Relaxed structures: I41/amd BaCu2O2(001) on Amm2 BaTiO3(100)

1 cell of BaCu2O2(001) on 2 of BaTiO3(100), with [010] along [010]; the film is strained by −0.2% and −0.4% in the plane and +0.5% along its normal. The learned potential PET-MAD placed the film on the substrate, for up to three pairs of terminations. DFT then relaxed up to 6 Å on each side of the interface, with the rest of the substrate held and the rest of the film rigid, and the same atoms of each slab alone.

The interface (18 Ba, 16 Cu, 46 O and 10 Ti atoms), relaxed in r2SCAN+rVV10:
90
Lattice="-4.0028 4.0134 0 -4.024 -4.0134 0 0 0 51.2" pbc="T T F"
O -5.97 -1.949 6.817
O -1.956 -1.949 6.817
Ba -8.022 -0.003 6.864
Ba -4.009 -0.003 6.864
O -3.953 -1.967 8.723
O -5.979 0.068 8.723
O -1.966 0.068 8.723
Ti -6.043 1.973 8.709
O -3.942 2.046 8.723
Ti -2.029 1.973 8.709
O -5.971 -1.951 10.752
O -1.958 -1.951 10.752
Ba -8.021 0.003 10.76
Ba -4.007 0.003 10.76
O -3.937 -1.958 12.722
Ti -2.053 -2.048 12.722
O -5.971 0.081 12.722
O -1.958 0.081 12.722
Ti -2.043 1.965 12.722
O -3.927 2.055 12.722
Ba -4.019 -4.008 14.707
O -5.97 -1.952 14.707
O -1.957 -1.952 14.707
Ba -4.008 0.005 14.707
O -3.937 -1.958 16.693
Ti -2.053 -2.048 16.693
O -5.971 0.081 16.693
O -1.958 0.081 16.693
Ti -2.043 1.965 16.693
O -3.927 2.055 16.693
Ba -4.019 -4.008 18.679
O -5.97 -1.952 18.679
O -1.957 -1.952 18.679
Ba -4.008 0.005 18.679
Ti -2.046 1.961 20.642
O -3.937 -1.956 20.665
O -5.966 0.08 20.669
O -1.954 0.098 20.664
Ti -6.059 1.951 20.688
O -3.914 2.06 20.666
O -1.972 -1.949 22.629
Ba -8.007 0.014 22.639
O -5.989 -1.954 22.67
Ba -3.965 -0.009 22.659
Ti -5.95 -2.018 24.598
O -6.039 0.062 24.623
O -3.998 2.089 24.626
O -4.072 -1.934 24.669
O -2.01 0.123 24.667
Ti -5.835 1.892 24.69
Cu -3.461 -0.485 26.083
O -2.046 -1.9 26.538
Ba -4.007 -3.961 26.553
O -6.037 -1.925 26.749
Cu -5.048 -0.896 27.895
Cu -3.045 1.102 27.895
O -4.092 0.149 29.039
Ba -2.064 -1.883 29.107
O -4.068 -3.898 29.249
Cu -5.067 -2.895 30.395
Cu -7.068 -0.889 30.39
O -6.068 -1.89 31.543
Ba -4.056 0.116 31.643
O -2.057 -1.891 31.747
Cu -3.061 -2.897 32.901
Cu -1.049 -0.889 32.902
O -4.067 -3.899 34.058
Ba -6.067 -1.891 34.162
O -4.055 0.118 34.261
Cu -3.056 -0.886 35.422
Cu -5.056 1.121 35.42
O -2.054 -1.89 36.579
Ba -4.066 -3.897 36.679
O -6.07 -1.891 36.783
Cu -5.062 -0.889 37.939
Cu -3.05 1.117 37.938
O -4.056 0.115 39.094
Ba -2.054 -1.891 39.198
O -4.065 -3.895 39.297
Cu -5.05 -2.906 40.514
Cu -7.084 -0.868 40.509
O -6.071 -1.884 41.669
O -2.128 -1.819 41.702
Ba -4.065 0.122 41.744
Cu -3.142 -2.91 42.768
Cu -1.033 -0.81 42.769
O -4.095 -3.871 43.971
Cu -5.343 1.402 44.323
Ba -6.024 -1.939 44.393
O -4.066 0.127 44.352

The strained slab of I41/amd BaCu2O2(001) alone (8 Ba, 16 Cu and 16 O atoms), relaxed in r2SCAN+rVV10:
40
Lattice="-4.0028 4.0134 0 -4.024 -4.0134 0 0 0 32" pbc="T T F"
Ba -3.972 -3.931 7.044
O -2.205 -2.002 7.051
Cu -3.263 -0.569 7.095
O -6.087 -1.866 7.453
Cu -5.105 -0.901 8.634
Cu -3.017 1.195 8.648
Ba -2.038 -1.902 9.692
O -4.091 0.175 9.714
O -4.06 -3.908 9.765
Cu -5.067 -2.894 10.929
Cu -7.048 -0.909 10.927
O -6.055 -1.9 12.128
Ba -4.043 0.106 12.228
O -2.044 -1.902 12.332
Cu -3.048 -2.907 13.486
Cu -1.036 -0.9 13.487
O -4.054 -3.909 14.643
Ba -6.055 -1.901 14.747
O -4.042 0.108 14.846
Cu -3.043 -0.896 16.006
Cu -5.044 1.111 16.005
O -2.042 -1.9 17.164
Ba -4.054 -3.908 17.264
O -6.057 -1.902 17.368
Cu -5.05 -0.9 18.524
Cu -3.037 1.107 18.523
O -4.044 0.104 19.679
Ba -2.041 -1.901 19.783
O -4.053 -3.905 19.883
Cu -5.038 -2.916 21.099
Cu -7.072 -0.879 21.094
O -6.058 -1.895 22.255
O -2.116 -1.829 22.287
Ba -4.053 0.112 22.329
Cu -3.129 -2.921 23.353
Cu -1.021 -0.82 23.354
O -4.083 -3.881 24.556
O -4.053 0.117 24.937
Cu -5.331 1.391 24.908
Ba -6.012 -1.949 24.978

The interface (18 Ba, 16 Cu, 46 O and 10 Ti atoms), relaxed in r2SCAN+rVV10:
90
Lattice="-4.0028 4.0134 0 -4.024 -4.0134 0 0 0 51.84" pbc="T T F"
O -3.867 -1.916 6.805
O -5.926 0.146 6.806
O -1.912 0.146 6.806
O -3.857 2.097 6.805
Ti -6.071 1.95 6.926
Ti -2.057 1.95 6.926
Ba -8.018 0.006 8.723
Ba -4.005 0.006 8.723
O -5.963 -1.945 8.805
O -5.952 2.068 8.805
Ti -2.073 -2.066 10.807
O -3.916 -1.949 10.791
O -5.96 0.1 10.792
O -1.947 0.1 10.792
Ti -2.062 1.947 10.807
O -3.906 2.064 10.791
Ba -4.019 -4.008 12.773
O -5.97 -1.952 12.773
O -1.957 -1.952 12.773
Ba -4.008 0.005 12.773
O -3.937 -1.958 14.758
Ti -2.053 -2.048 14.758
O -5.971 0.081 14.758
O -1.958 0.081 14.758
Ti -2.043 1.965 14.758
O -3.927 2.055 14.758
Ba -4.019 -4.008 16.744
O -5.97 -1.952 16.744
O -1.957 -1.952 16.744
Ba -4.008 0.005 16.744
O -3.937 -1.958 18.73
Ti -2.053 -2.048 18.73
O -5.971 0.081 18.73
O -1.958 0.081 18.73
Ti -2.043 1.965 18.73
O -3.927 2.055 18.73
O -5.967 -1.959 20.721
O -1.961 -1.944 20.697
Ba -8.017 0.002 20.703
Ba -4.008 0.006 20.703
O -3.948 -1.96 22.719
Ti -2.052 -2.045 22.729
O -5.963 0.081 22.7
O -1.951 0.08 22.721
O -3.923 2.037 22.695
Ti -2.023 1.955 22.705
O -1.96 -1.951 24.642
Ba -7.953 -0.051 24.616
Ba -4.023 0.04 24.637
O -6.016 -1.915 24.686
Cu -5.594 -2.392 26.47
O -4.41 -3.619 27.217
Ba -2.173 -1.806 27.3
O -4.215 0.239 27.337
Cu -5.235 -0.762 28.48
Cu -3.209 1.258 28.478
O -6.278 -1.715 29.64
Ba -4.247 -3.747 29.755
O -2.24 -1.733 29.896
Cu -3.239 -0.728 31.04
Cu -5.245 1.284 31.051
O -4.237 0.277 32.185
Ba -6.249 -1.731 32.285
O -4.25 -3.738 32.389
Cu -3.242 -2.736 33.544
Cu -1.23 -0.73 33.544
O -2.236 -1.732 34.7
Ba -4.237 0.276 34.804
O -6.248 -1.728 34.903
Cu -5.249 -2.733 36.063
Cu -7.249 -0.725 36.062
O -4.248 -3.737 37.221
Ba -2.236 -1.731 37.321
O -4.239 0.275 37.425
Cu -5.243 -0.73 38.58
Cu -3.231 1.277 38.581
O -6.249 -1.732 39.736
Ba -4.247 -3.737 39.84
O -2.235 -1.728 39.94
Cu -3.22 -0.739 41.156
Cu -5.253 1.298 41.151
O -4.322 -3.666 42.344
O -4.24 0.282 42.312
Ba -6.259 -1.725 42.386
Cu -3.226 -2.656 43.411
Cu -1.311 -0.744 43.41
O -2.265 -1.704 44.613
O -6.259 -1.719 44.994
Cu -7.537 -0.445 44.965
Ba -4.193 0.228 45.035
